Relaxed structures from a DFT study of interstitial H near the interface of amorphous HfO2 on amorphous Al2O3

They can include metastable forms and reference structures, such as a clean host or a free molecule. Learned potentials proposed many of the starting structures, and made any amorphous part.

A periodic cell (Al52HHf40O158, charge +1), relaxed in HSE06:
251
Lattice="11 0 0 0 11 0 0 0 23.3476" pbc="T T T"
Al 3.343 7.169 0.007
O 0.782 4.518 0.133
Hf 0.07 6.559 0.246
Hf 1.24 9.514 0.338
O 2.453 0.181 0.519
Hf 4.71 2.289 0.454
O 9.711 3.066 0.489
O 3.786 5.454 0.508
O 7.201 7.294 0.539
Hf 8.188 1.86 0.824
Hf 4.559 9.981 0.972
O 1.793 7.625 1.135
Hf 8.111 8.953 1.095
O 10.098 8.232 1.157
O 4.461 7.815 1.318
O 8.62 0 1.469
O 7.474 4.995 1.558
O 1.033 1.95 1.673
O 6.353 9.822 1.804
Hf 5.351 5.798 1.866
O 4.423 1.141 2.013
O 5.064 3.746 1.961
O 10.198 5.631 1.988
Hf 0.097 3.775 2.147
O 0.903 9.877 2.335
O 7.069 1.763 2.619
O 3.45 9.924 2.62
Hf 2.368 0.717 2.755
O 1.647 4.423 3.059
Hf 2.915 7.991 3.058
Hf 10.677 8.369 3.162
O 8.47 9.044 3.17
Hf 8.444 5.269 3.299
O 3.911 6.267 3.317
Hf 7.405 10.895 3.377
O 9.551 3.485 3.507
O 6.625 6.472 3.467
Hf 5.3 2.627 3.677
O 1.188 7.207 3.67
O 3.49 1.827 4.136
O 9.432 6.959 4.171
O 7.107 3.978 4.322
O 1.272 0.853 4.441
O 8.977 0.576 4.483
O 4.526 4.229 4.615
Hf 2.615 5.15 4.621
Hf 7.472 7.927 4.731
O 6.382 9.753 4.732
O 3.235 8.536 4.931
Hf 8.398 2.523 5.046
O 10.778 9.168 4.988
O 6.463 1.568 5.153
Hf 10.774 0.12 5.487
O 1.903 3.515 5.578
Hf 5.723 5.554 5.649
O 7.746 6.054 5.761
O 5.761 7.582 5.843
O 1.324 6.057 6.041
Hf 4.645 9.279 6.019
O 4.18 0.26 6.079
Hf 2.631 1.63 6.095
O 10.053 5.092 6.142
Hf 10.509 7.181 6.096
O 10.285 2.089 6.184
O 8.588 8.601 6.221
O 3.811 5.866 6.465
O 1.409 0.026 6.833
O 8.106 3.175 6.906
O 4.335 2.805 6.998
Hf 0.631 4.128 7.02
Hf 5.647 1.234 7.189
O 0.903 8.203 7.321
O 9.894 10.63 7.405
O 7.72 0.82 7.521
O 6.269 5 7.522
Hf 8.42 5.11 7.491
Hf 2.541 6.952 7.649
Hf 7.922 9.834 7.575
O 5.88 10.108 7.678
O 1.594 2.427 7.831
O 3.695 8.688 7.829
O 9.576 6.924 7.868
Hf 9.415 1.806 8.082
O 10.059 3.811 8.429
O 1.497 5.336 8.403
Hf 0.632 9.937 8.357
Hf 4.86 4.033 8.616
O 3.863 0.778 8.662
O 5.984 2.363 8.923
O 4.109 5.895 9.313
O 10.984 0.812 9.367
O 8.37 9.235 9.369
Hf 4.271 9.917 9.414
O 8.364 5.479 9.544
Hf 2.209 1.645 9.597
O 3.163 3.511 9.678
O 2.111 10.332 9.739
O 2.218 7.305 9.935
Hf 9.406 7.333 9.87
O 10.975 8.685 9.917
O 8.865 2.183 9.999
O 5.771 8.452 10.025
Hf 2.183 5.231 10.291
O 5.837 10.942 10.418
Hf 9.56 4.063 10.531
O 0.752 3.831 10.581
O 5.589 3.981 10.791
Hf 5.58 1.892 10.859
Hf 4.518 7.136 10.877
O 10.479 6.064 11.038
Hf 7.23 9.605 11.061
O 3.695 1.501 11.228
O 3.615 8.953 11.235
Hf 10.182 0.849 11.283
Hf 1.504 8.882 11.332
O 8.344 7.87 11.496
O 1.266 1.466 11.571
O 8.24 0.268 11.767
O 3.189 5.962 12.03
O 6.111 6.48 12.045
O 10.14 2.694 12.126
O 8.209 4.434 12.065
Al 6.476 4.736 12.065
O 10.976 10.124 12.104
Al 0.841 3.183 12.228
Al 2.72 1.222 12.702
O 6.467 2.079 12.68
Al 10.714 6.28 12.787
O 1.094 7.456 12.842
Al 7.457 7.323 12.966
O 6.8 9.086 12.992
O 0.602 4.776 13.121
O 2.116 10.479 13.222
Al 8.114 1.332 13.314
O 2.214 2.914 13.359
O 4.242 0.663 13.608
O 9.026 6.339 13.582
Al 2.702 6.639 13.634
O 9.795 0.717 13.702
O 6.515 4.545 13.865
Al 0.321 10.669 13.862
Al 8.317 4.531 13.967
O 3.552 8.212 14.016
Al 5.621 1.552 14.158
Al 3.576 10.047 14.233
O 8.608 2.804 14.302
O 7.006 0.482 14.527
O 4.322 5.854 14.549
Al 6.832 9.712 14.641
Al 1.486 4.106 14.658
O 6.723 7.301 14.739
O 0.842 1.206 14.872
Al 10.195 2.107 14.91
Al 4.89 7.509 15.024
O 1.884 5.869 15.075
Al 5.336 4.577 15.152
O 10.813 9.645 15.222
O 5.185 9.583 15.301
O 5.188 2.729 15.438
O 10.82 3.788 15.358
O 8.217 9.161 15.585
O 8.374 5.181 15.79
O 3.111 10.864 15.758
Al 8.197 7.268 15.858
Al 2.199 1.38 15.957
O 2.414 3.229 15.963
O 9.966 7.045 16.185
O 9.624 1.205 16.331
Al 9.295 10.412 16.305
Al 10.194 5.143 16.43
Al 0.007 8.44 16.495
O 4.372 7.493 16.698
Al 2.15 6.267 16.808
O 5.823 4.879 16.888
Al 4.372 10.19 16.937
Al 5.416 2.387 17.216
O 1.573 7.934 17.181
Al 7.609 4.619 17.336
O 7.153 2.797 17.378
O 0.66 5.473 17.372
O 7.405 7.174 17.494
Al 8.475 1.656 17.555
O 10.255 9.656 17.62
O 7.939 10.988 17.568
O 4.865 0.796 17.722
O 2.302 1.56 17.705
Al 2.481 3.474 17.745
O 3.165 5.251 17.837
Al 5.686 7.662 17.817
O 9.517 4.315 17.895
O 5.639 9.393 18.016
O 2.996 10.058 18.146
H 1.131 1.091 18.399
O 4.297 3.222 18.394
Al 4.856 5.034 18.433
Al 2.117 8.702 18.701
Al 6.989 10.204 18.782
Al 3.377 0.602 18.969
O 1.211 3.613 18.995
O 9.056 2.062 19.123
Al 0.138 5.107 19.082
O 7.619 5.12 19.071
O 0.559 0.865 19.217
O 5.328 6.614 19.161
Al 10.609 10.375 19.184
Al 8.071 6.937 19.264
O 9.807 6.816 19.487
Al 8.817 3.833 19.584
O 7.774 8.835 19.557
O 0.67 9.071 19.674
O 1.171 6.309 19.943
O 3.066 7.979 19.963
O 6.793 0.416 20.122
O 2.817 1.888 20.161
Al 1.085 2.324 20.183
O 5.345 4.442 20.227
Al 3.973 3.215 20.387
O 4.018 10.64 20.424
O 9.492 10.823 20.424
O 10.273 4.235 20.532
Al 0.049 7.593 20.454
Al 8.307 1.311 20.566
Al 2.729 6.341 20.782
O 7.877 3.067 20.906
Al 5.757 6.082 20.952
O 7.315 6.948 20.977
O 2.975 4.524 21.101
Al 4.068 8.9 21.129
Al 5.412 0.301 21.293
Al 7.328 8.67 21.269
O 5.098 2.247 21.387
Al 6.401 3.492 21.65
O 5.754 9.349 21.591
O 4.356 6.964 21.683
O 0.546 2.412 21.871
O 0.102 8.095 22.159
Al 9.578 10.658 22.169
O 8.498 1.026 22.333
Al 10.403 3.879 22.343
O 6.409 5.103 22.382
O 1.974 6.358 22.417
O 8.466 9.317 22.448
O 9.475 5.542 22.709
O 3.185 8.992 22.754
Al 2.53 4.578 22.888
O 0.128 10.977 22.881
O 5.212 0.405 23.043
O 2.86 2.811 23.2
Al 1.38 1.565 23.286
O 6.629 2.728 23.302
Al 7.799 5.739 23.301

A periodic cell (Al52HHf40O158, charge +1), relaxed in HSE06:
251
Lattice="11 0 0 0 11 0 0 0 23.3476" pbc="T T T"
Al 3.316 7.154 0.04
O 0.77 4.517 0.158
Hf 0.053 6.551 0.255
Hf 4.704 2.274 0.447
Hf 1.204 9.503 0.355
O 2.426 0.168 0.533
O 9.681 3.068 0.523
O 3.772 5.445 0.523
O 7.177 7.282 0.542
Hf 8.169 1.843 0.806
Hf 4.532 9.986 0.997
Hf 8.087 8.947 1.082
O 1.756 7.604 1.16
O 10.079 8.237 1.151
O 4.437 7.808 1.347
O 8.605 10.988 1.452
O 7.448 4.993 1.567
O 1.013 1.948 1.693
O 6.335 9.817 1.802
Hf 5.333 5.792 1.884
O 4.41 1.118 2.003
O 5.053 3.731 1.957
O 10.174 5.63 1.995
Hf 0.083 3.775 2.166
O 0.878 9.876 2.345
O 7.051 1.752 2.599
O 3.425 9.919 2.651
Hf 2.357 0.717 2.766
O 1.632 4.429 3.074
Hf 2.89 7.986 3.083
Hf 10.649 8.372 3.161
O 8.454 9.04 3.162
Hf 8.428 5.268 3.31
O 3.889 6.261 3.33
Hf 7.397 10.892 3.375
O 9.545 3.493 3.532
O 6.603 6.464 3.483
Hf 5.301 2.622 3.676
O 1.157 7.218 3.699
O 3.489 1.825 4.134
O 9.417 6.962 4.173
O 7.095 3.963 4.323
O 8.976 0.574 4.474
O 1.272 0.852 4.452
O 4.528 4.226 4.612
Hf 2.619 5.136 4.633
Hf 7.468 7.927 4.734
O 6.368 9.746 4.72
O 3.23 8.511 4.959
O 10.761 9.169 4.991
O 6.468 1.554 5.144
Hf 8.398 2.517 5.053
Hf 10.77 0.119 5.492
O 1.901 3.504 5.583
Hf 5.726 5.55 5.648
O 7.751 6.041 5.747
O 5.765 7.578 5.858
O 1.338 6.053 6.048
Hf 4.649 9.277 6.022
O 4.182 0.257 6.079
Hf 2.633 1.623 6.101
O 10.066 5.098 6.144
Hf 10.53 7.184 6.089
O 10.284 2.083 6.186
O 8.574 8.606 6.223
O 3.821 5.847 6.477
O 1.412 0.025 6.834
O 8.112 3.18 6.909
O 4.344 2.806 6.991
Hf 0.641 4.131 7.028
Hf 5.652 1.233 7.189
O 0.917 8.206 7.318
O 9.9 10.627 7.41
O 7.728 0.822 7.512
O 6.284 5.006 7.523
Hf 8.431 5.117 7.488
Hf 7.928 9.835 7.585
Hf 2.556 6.956 7.653
O 5.886 10.113 7.677
O 1.604 2.427 7.838
O 3.707 8.691 7.837
O 9.586 6.936 7.861
Hf 9.421 1.806 8.085
O 10.07 3.811 8.424
O 1.511 5.337 8.406
Hf 0.641 9.939 8.361
Hf 4.871 4.036 8.606
O 3.874 0.786 8.662
O 5.994 2.366 8.916
O 4.12 5.897 9.304
O 10.991 0.814 9.369
O 8.385 9.243 9.378
Hf 4.285 9.927 9.417
O 8.382 5.488 9.54
Hf 2.222 1.65 9.603
O 3.187 3.508 9.69
O 2.123 10.34 9.74
O 2.234 7.311 9.929
Hf 9.418 7.34 9.869
O 10.991 8.686 9.917
O 8.876 2.189 9.999
O 5.787 8.464 10.018
Hf 2.201 5.236 10.29
O 5.855 10.953 10.416
Hf 9.586 4.07 10.522
O 0.774 3.83 10.576
O 5.62 3.994 10.781
Hf 5.595 1.905 10.86
Hf 4.535 7.144 10.862
O 10.502 6.066 11.025
Hf 7.242 9.612 11.071
O 3.719 1.485 11.246
O 3.632 8.958 11.23
Hf 10.186 0.859 11.284
Hf 1.52 8.89 11.334
O 8.366 7.88 11.505
O 1.281 1.471 11.573
O 8.244 0.281 11.764
O 8.246 4.444 12.047
Al 6.518 4.765 12.037
O 3.21 5.966 12.016
O 6.136 6.504 12.02
O 10.16 2.703 12.124
O 10.981 10.13 12.098
Al 0.859 3.189 12.227
Al 2.728 1.223 12.708
O 6.461 2.081 12.688
Al 10.734 6.286 12.774
O 1.11 7.459 12.831
Al 7.47 7.335 12.976
O 6.817 9.099 13.004
O 0.618 4.782 13.117
O 2.121 10.478 13.214
Al 8.108 1.336 13.317
O 2.232 2.925 13.36
O 9.057 6.345 13.579
Al 2.73 6.642 13.618
O 4.205 0.695 13.695
O 9.793 0.724 13.698
O 6.575 4.621 13.835
Al 0.319 10.673 13.849
Al 8.36 4.552 13.953
O 3.527 8.224 14.012
Al 5.62 1.57 14.184
O 8.62 2.82 14.292
Al 3.558 10.04 14.264
O 7.005 0.488 14.525
O 4.359 5.904 14.504
Al 1.511 4.115 14.654
O 6.738 7.316 14.749
Al 6.824 9.723 14.663
O 0.851 1.224 14.833
Al 10.201 2.122 14.895
Al 4.886 7.564 15.026
Al 5.384 4.647 15.104
O 1.935 5.862 15.061
O 10.814 9.657 15.215
O 5.165 9.539 15.303
O 5.225 2.848 15.352
O 10.846 3.798 15.362
O 8.221 9.18 15.608
O 8.416 5.199 15.801
O 3.029 10.807 15.792
Al 2.234 1.387 15.873
Al 8.205 7.299 15.874
O 2.455 3.217 15.961
O 9.977 7.079 16.214
O 9.652 1.222 16.329
Al 9.318 10.426 16.32
Al 10.237 5.176 16.427
Al 0.035 8.47 16.498
O 4.322 7.414 16.699
Al 2.247 6.308 16.781
O 5.829 4.867 16.882
Al 4.344 10.322 16.992
Al 5.474 2.478 17.121
O 1.61 7.957 17.151
O 5.121 0.836 17.286
Al 7.623 4.663 17.328
O 0.732 5.497 17.337
O 7.227 2.854 17.367
Al 8.489 1.654 17.549
O 7.368 7.174 17.485
O 10.329 9.714 17.63
O 7.979 10.983 17.577
O 2.178 1.553 17.672
Al 2.489 3.536 17.735
Al 5.637 7.668 17.819
O 9.6 4.377 17.937
O 3.18 5.259 17.868
H 1.273 1.391 17.994
O 5.555 9.398 18.038
O 2.955 10.117 18.241
O 4.282 3.189 18.361
Al 4.874 5.019 18.436
Al 2.125 8.666 18.69
Al 6.944 10.219 18.735
O 1.167 3.573 18.939
Al 0.124 5.095 19.029
O 9.135 2.038 19.112
O 7.635 5.123 19.063
O 5.328 6.606 19.163
Al 10.671 10.374 19.235
Al 8.047 6.95 19.259
Al 2.699 0.427 19.413
O 0.835 0.675 19.521
O 9.782 6.811 19.491
O 7.73 8.842 19.514
Al 8.831 3.824 19.572
O 0.679 9.004 19.673
O 1.147 6.262 19.952
O 3.064 7.938 19.954
O 6.725 0.417 20.088
O 2.737 1.991 20.239
Al 0.981 2.382 20.235
O 5.342 4.433 20.206
Al 3.973 3.215 20.358
O 9.459 10.796 20.398
Al 8.275 1.286 20.526
O 10.298 4.165 20.543
Al 0.031 7.551 20.461
O 3.778 10.628 20.62
O 7.83 3.036 20.828
Al 2.709 6.314 20.789
Al 5.746 6.083 20.951
O 7.293 6.968 20.972
O 2.984 4.524 21.111
Al 7.29 8.697 21.224
Al 4.014 8.851 21.175
Al 5.321 0.29 21.269
O 5.067 2.235 21.379
O 5.701 9.366 21.497
Al 6.385 3.474 21.624
O 4.344 6.96 21.702
O 0.507 2.416 21.94
O 0.074 8.069 22.161
Al 9.551 10.654 22.15
O 8.493 1.039 22.3
Al 10.385 3.872 22.38
O 6.412 5.088 22.356
O 1.959 6.347 22.427
O 8.413 9.329 22.431
O 9.455 5.521 22.709
O 3.154 8.959 22.8
Al 2.52 4.566 22.899
O 0.098 10.95 22.878
O 5.196 0.384 23.036
O 2.847 2.803 23.224
Al 1.369 1.563 23.311
O 6.618 2.722 23.277
Al 7.778 5.726 23.306

A periodic cell (Al52HHf40O158, net moment 1 μB), relaxed in HSE06:
251
Lattice="11 0 0 0 11 0 0 0 23.3476" pbc="T T T"
Al 3.318 7.165 0.018
O 0.766 4.519 0.15
Hf 0.055 6.556 0.242
Hf 1.199 9.512 0.342
Hf 4.709 2.291 0.437
O 2.417 0.18 0.524
O 9.683 3.069 0.508
O 3.768 5.457 0.524
O 7.157 7.267 0.596
Hf 8.178 1.836 0.795
Hf 4.529 9.992 0.969
O 10.069 8.233 1.147
Hf 8.082 8.946 1.074
O 1.753 7.615 1.155
O 4.432 7.82 1.331
O 8.603 10.983 1.466
O 7.466 4.983 1.585
O 1.009 1.951 1.684
O 6.33 9.823 1.79
Hf 5.349 5.806 1.862
O 4.405 1.139 1.999
O 5.062 3.746 1.959
O 10.181 5.636 2.004
Hf 0.08 3.779 2.154
O 0.874 9.875 2.342
O 7.059 1.752 2.603
O 3.424 9.927 2.625
Hf 2.356 0.723 2.755
O 1.63 4.42 3.072
Hf 2.898 7.99 3.061
Hf 10.659 8.357 3.15
O 8.45 9.03 3.157
Hf 8.433 5.263 3.323
O 3.897 6.266 3.318
Hf 7.399 10.888 3.363
O 9.546 3.486 3.529
O 6.6 6.458 3.493
Hf 5.3 2.625 3.668
O 1.174 7.21 3.694
O 3.492 1.819 4.138
O 9.422 6.961 4.179
O 7.096 3.96 4.331
O 1.272 0.85 4.448
O 8.973 0.564 4.479
O 4.522 4.224 4.613
Hf 2.617 5.146 4.623
Hf 7.468 7.927 4.731
O 6.367 9.744 4.715
O 3.24 8.533 4.933
O 10.764 9.16 4.981
Hf 8.395 2.507 5.052
O 6.462 1.557 5.151
Hf 10.774 0.109 5.489
O 1.91 3.508 5.585
Hf 5.722 5.551 5.643
O 7.751 6.039 5.747
O 5.771 7.581 5.866
O 1.33 6.052 6.046
Hf 4.65 9.276 6.019
O 4.18 0.256 6.092
Hf 2.632 1.622 6.103
O 10.063 5.09 6.141
Hf 10.526 7.18 6.089
O 10.285 2.075 6.183
O 8.576 8.604 6.222
O 3.815 5.871 6.457
O 1.41 0.017 6.834
O 8.114 3.171 6.909
O 4.345 2.802 7.003
Hf 0.641 4.124 7.025
Hf 5.653 1.231 7.195
O 0.914 8.203 7.318
O 9.901 10.621 7.411
O 7.731 0.817 7.516
O 6.278 4.996 7.516
Hf 8.429 5.108 7.485
Hf 7.927 9.83 7.585
Hf 2.55 6.953 7.655
O 5.887 10.11 7.678
O 1.599 2.419 7.84
O 3.701 8.689 7.83
O 9.584 6.929 7.859
Hf 9.429 1.797 8.086
O 10.07 3.804 8.424
O 1.512 5.327 8.401
Hf 0.639 9.934 8.37
Hf 4.883 4.022 8.623
O 3.869 0.783 8.682
O 5.997 2.348 8.932
O 4.126 5.883 9.306
O 10.992 0.805 9.376
O 8.38 9.233 9.376
Hf 4.274 9.917 9.421
O 8.377 5.478 9.533
Hf 2.207 1.645 9.623
O 3.189 3.497 9.685
O 2.119 10.332 9.745
O 2.24 7.299 9.922
Hf 9.418 7.329 9.869
O 10.992 8.669 9.917
O 8.882 2.178 9.999
O 5.779 8.45 10.014
Hf 2.203 5.222 10.287
O 5.833 10.935 10.431
Hf 9.581 4.059 10.526
O 0.785 3.805 10.568
O 5.609 3.975 10.789
Hf 5.562 1.884 10.877
Hf 4.528 7.133 10.868
O 10.498 6.046 11.021
Hf 7.232 9.597 11.07
O 3.627 8.947 11.231
Hf 10.174 0.857 11.302
O 3.686 1.483 11.265
Hf 1.514 8.884 11.355
O 8.358 7.863 11.497
O 1.264 1.453 11.595
O 8.221 0.274 11.755
O 8.231 4.428 12.042
O 3.202 5.947 12.009
O 6.128 6.484 12.021
O 10.16 2.713 12.122
Al 6.503 4.742 12.052
O 10.967 10.111 12.091
Al 0.864 3.185 12.232
O 6.429 2.061 12.699
Al 2.707 1.21 12.751
Al 10.729 6.266 12.774
O 1.1 7.439 12.827
Al 7.467 7.315 12.974
O 6.817 9.078 12.998
O 0.623 4.775 13.115
O 2.108 10.435 13.205
Al 8.08 1.311 13.32
O 2.235 2.925 13.359
O 9.049 6.325 13.565
Al 2.724 6.594 13.628
O 4.206 0.642 13.675
O 9.791 0.717 13.654
O 6.565 4.586 13.845
Al 0.312 10.654 13.85
Al 8.353 4.53 13.96
O 3.512 8.185 14.005
Al 5.593 1.535 14.201
O 8.6 2.793 14.272
Al 3.541 10.009 14.272
O 6.987 0.455 14.519
O 4.356 5.861 14.484
Al 1.496 4.07 14.684
O 6.731 7.296 14.739
Al 6.805 9.689 14.665
O 0.852 1.2 14.811
Al 10.193 2.104 14.87
Al 4.869 7.525 15.021
Al 5.376 4.61 15.123
O 1.938 5.818 15.075
O 10.802 9.629 15.205
O 10.8 3.792 15.335
O 5.146 9.492 15.293
O 5.205 2.805 15.388
O 8.206 9.159 15.609
O 8.41 5.188 15.792
O 3.02 10.786 15.792
Al 8.194 7.28 15.876
O 2.345 3.161 16.004
Al 2.115 1.31 16.067
O 9.969 7.064 16.2
O 9.595 1.194 16.272
Al 9.304 10.393 16.335
Al 10.232 5.167 16.43
Al 0.042 8.443 16.496
O 4.297 7.337 16.686
Al 2.261 6.246 16.805
O 5.842 4.888 16.871
Al 4.326 10.306 16.997
O 1.61 7.91 17.149
Al 5.495 2.394 17.152
O 5.303 0.719 17.309
H 0.615 1.112 17.291
Al 7.62 4.654 17.323
O 0.715 5.487 17.347
O 7.236 2.845 17.35
Al 8.491 1.64 17.541
O 7.353 7.159 17.477
O 10.338 9.689 17.623
O 8.008 10.961 17.598
O 2.58 1.543 17.767
Al 2.546 3.388 17.778
Al 5.611 7.62 17.805
O 9.587 4.369 17.934
O 3.189 5.165 17.883
O 5.517 9.337 18.018
O 2.956 10.063 18.215
O 4.418 3.172 18.415
Al 4.902 4.983 18.444
Al 2.111 8.647 18.683
Al 6.864 10.248 18.686
O 1.178 3.525 18.946
Al 0.159 5.029 19.024
O 9.122 2.042 19.107
O 7.615 5.119 19.059
O 5.315 6.582 19.168
Al 10.7 10.375 19.224
Al 2.711 0.496 19.276
Al 8.009 6.967 19.257
O 9.727 6.866 19.504
O 7.651 8.862 19.493
O 0.877 0.627 19.565
Al 8.821 3.831 19.57
O 0.67 8.978 19.664
O 1.121 6.244 19.956
O 3.053 7.923 19.952
O 6.708 0.425 20.083
Al 1.02 2.305 20.211
O 2.767 1.99 20.302
O 5.358 4.443 20.269
Al 3.988 3.218 20.39
Al 0.004 7.544 20.449
O 9.46 10.788 20.379
Al 8.269 1.277 20.514
O 10.273 4.206 20.538
O 3.798 10.643 20.544
O 7.841 3.036 20.844
Al 2.693 6.314 20.78
Al 5.731 6.095 20.976
O 7.268 6.987 20.982
O 2.99 4.539 21.119
Al 3.993 8.886 21.144
Al 7.259 8.723 21.201
Al 5.3 0.309 21.256
O 5.082 2.25 21.417
O 5.676 9.379 21.537
Al 6.398 3.496 21.636
O 4.333 6.974 21.712
O 0.501 2.42 21.918
Al 9.549 10.636 22.124
O 0.068 8.071 22.157
O 8.483 1.018 22.295
Al 10.386 3.873 22.353
O 6.413 5.105 22.396
O 1.951 6.354 22.426
O 8.397 9.319 22.422
O 9.453 5.53 22.719
O 3.136 8.976 22.783
Al 2.519 4.576 22.896
O 0.078 10.948 22.881
O 5.183 0.401 23.031
O 2.845 2.817 23.233
Al 1.37 1.579 23.293
O 6.633 2.735 23.294
Al 7.788 5.729 23.33
